Relaxed crystal structures

NaRuO2 (C2/m), relaxed in r2SCAN:
{"group": "C2/m", "cell": {"a": 5.548, "b": 2.983, "c": 5.48, "beta": 108.27}, "sites": [["Na", "2a", 0, 0, 0], ["Ru", "2d", 0, 0.5, 0.5], ["O", "4i", 0.2377, 0, 0.7048]]}

NaRuO2 (C2/m), no spin, relaxed in r2SCAN:
{"group": "C2/m", "cell": {"a": 5.711, "b": 2.808, "c": 5.496, "beta": 106.63}, "sites": [["Na", "2a", 0, 0, 0], ["Ru", "2d", 0, 0.5, 0.5], ["O", "4i", 0.2423, 0, 0.706]]}

RuVO4 (Cmmm), relaxed in r2SCAN:
{"group": "Cmmm", "cell": {"a": 6.523, "b": 6.471, "c": 2.88}, "sites": [["V", "2a", 0, 0, 0], ["Ru", "2c", 0.5, 0, 0.5], ["O", "4g", 0.2914, 0, 0], ["O", "4j", 0, 0.1958, 0.5]]}

RuVO4 (Cm), relaxed in r2SCAN:
{"group": "Cm", "cell": {"a": 8.652, "b": 6.534, "c": 5.657, "beta": 129.84}, "sites": [["Ru", "2a", 0, 0, 0], ["Ru", "2a", 0.4873, 0, 0.7354], ["V", "2a", 0.0241, 0, 0.551], ["V", "2a", 0.5121, 0, 0.2947], ["O", "2a", 0.2874, 0, 0.2788], ["O", "2a", 0.2921, 0, 0.8126], ["O", "2a", 0.671, 0, 0.1973], ["O", "2a", 0.7055, 0, 0.7017], ["O", "4b", 0.4911, 0.2929, 0.7317], ["O", "4b", 0.494, 0.3054, 0.2705]]}

RuVO4 (Cm), no spin, relaxed in r2SCAN:
{"group": "Cm", "cell": {"a": 8.632, "b": 6.533, "c": 5.639, "beta": 129.94}, "sites": [["Ru", "2a", 0, 0, 0], ["Ru", "2a", 0.4891, 0, 0.7379], ["V", "2a", 0.0209, 0, 0.5482], ["V", "2a", 0.5105, 0, 0.293], ["O", "2a", 0.2875, 0, 0.2804], ["O", "2a", 0.2915, 0, 0.8121], ["O", "2a", 0.6748, 0, 0.2006], ["O", "2a", 0.7067, 0, 0.7031], ["O", "4b", 0.4922, 0.292, 0.7351], ["O", "4b", 0.4943, 0.3044, 0.2701]]}

Sr2RuVO6 (Fm-3m), relaxed in r2SCAN:
{"group": "Fm-3m", "cell": {"a": 7.755}, "sites": [["Sr", "8c", 0.25, 0.25, 0.25], ["Ru", "4a", 0, 0, 0], ["V", "4b", 0.5, 0.5, 0.5], ["O", "24e", 0.2551, 0, 0]]}

RuVO4 (Cc), relaxed in r2SCAN:
{"group": "Cc", "cell": {"a": 5.659, "b": 9.334, "c": 5.505, "beta": 122.05}, "sites": [["Ru", "4a", 0.002, 0.1201, 0.004], ["V", "4a", 0.4898, 0.1202, 0.0433], ["O", "4a", 0.1561, 0.9764, 0.2955], ["O", "4a", 0.8622, 0.27, 0.7152], ["O", "4a", 0.6278, 0.975, 0.302], ["O", "4a", 0.3147, 0.2845, 0.6872]]}

SrLaRuO4 (I4mm), relaxed in r2SCAN:
{"group": "I4mm", "cell": {"a": 3.945, "c": 12.461}, "sites": [["Ru", "2a", 0, 0, 0], ["La", "2a", 0, 0, 0.3553], ["Sr", "2a", 0, 0, 0.6383], ["O", "4b", 0, 0.5, -0.0099], ["O", "2a", 0, 0, 0.1706], ["O", "2a", 0, 0, 0.8311]]}
